Relaxed point defects in Pb3SnTe4 (P4/mmm)

Each is one defect in a periodic cell, named by the atoms that it adds and removes. Nearby atoms may have rearranged, and its site needn't be the most stable one. Unless it was free, the lattice is the bulk crystal's, which may come from another functional.

One interstitial Ga atom (GaPb24Sn8Te32), relaxed in r2SCAN+rVV10 with the lattice free:
65
Lattice="-9.2233 -9.1333 0.0047 -9.2231 9.1329 -0.0108 -0.0047 -27.3883 -12.9601" pbc="T T T"
Pb -9.213 -22.793 -12.964
Te -11.523 -29.673 -12.913
Te -6.906 -29.676 -12.911
Te -16.13 -25.105 -12.925
Te -11.514 -25.1 -12.915
Te -6.912 -25.1 -12.91
Te -2.3 -25.105 -12.923
Te -11.528 -20.529 -12.916
Te -6.901 -20.529 -12.915
Pb -11.51 -25.081 -9.693
Pb -6.921 -25.081 -9.689
Pb -16.127 -20.516 -9.738
Pb -11.547 -20.535 -9.73
Pb -6.883 -20.532 -9.729
Pb -2.303 -20.516 -9.735
Pb -11.549 -15.969 -9.715
Pb -6.884 -15.969 -9.713
Te -9.217 -27.409 -9.594
Te -13.804 -22.819 -9.644
Te -9.216 -22.797 -9.595
Te -4.629 -22.818 -9.64
Te -13.864 -18.265 -9.649
Te -4.569 -18.264 -9.647
Te -9.217 -18.239 -9.638
Te -9.217 -13.723 -9.642
Sn -9.219 -18.559 -6.657
Sn -9.219 -13.399 -6.659
Sn -9.215 -22.73 -6.503
Sn -13.967 -18.181 -6.527
Sn -4.468 -18.181 -6.523
Te -11.952 -15.978 -6.499
Te -6.487 -15.978 -6.492
Sn -4.605 -13.65 -6.532
Sn -13.83 -13.649 -6.536
Sn -9.216 -9.011 -6.515
Te -11.448 -6.887 -6.454
Te -6.987 -6.884 -6.45
Te -11.46 -20.486 -6.44
Te -6.98 -20.488 -6.438
Te -11.504 -11.541 -6.447
Te -6.932 -11.545 -6.446
Ga -9.218 -15.979 -5.436
Pb -11.486 -11.437 -3.21
Pb -6.938 -11.434 -3.208
Te -13.814 -9.143 -3.232
Te -9.213 -9.141 -3.224
Te -4.607 -9.14 -3.23
Pb -11.516 -6.836 -3.222
Pb -6.908 -6.838 -3.22
Te -13.806 -4.559 -3.236
Te -9.212 -4.571 -3.229
Te -4.616 -4.562 -3.231
Pb -11.487 -2.242 -3.226
Pb -6.935 -2.24 -3.223
Te -9.208 -0.017 -3.153
Te -9.207 -13.678 -3.135
Pb -16.007 -6.839 -3.145
Pb -2.414 -6.838 -3.145
Pb -9.21 -9.129 -0.067
Pb -9.211 -4.537 -0.071
Pb -13.808 -4.552 -0.033
Pb -4.61 -4.553 -0.029
Pb -13.83 0.024 -0.034
Pb -9.208 0.01 -0.002
Pb -4.59 0.022 -0.032
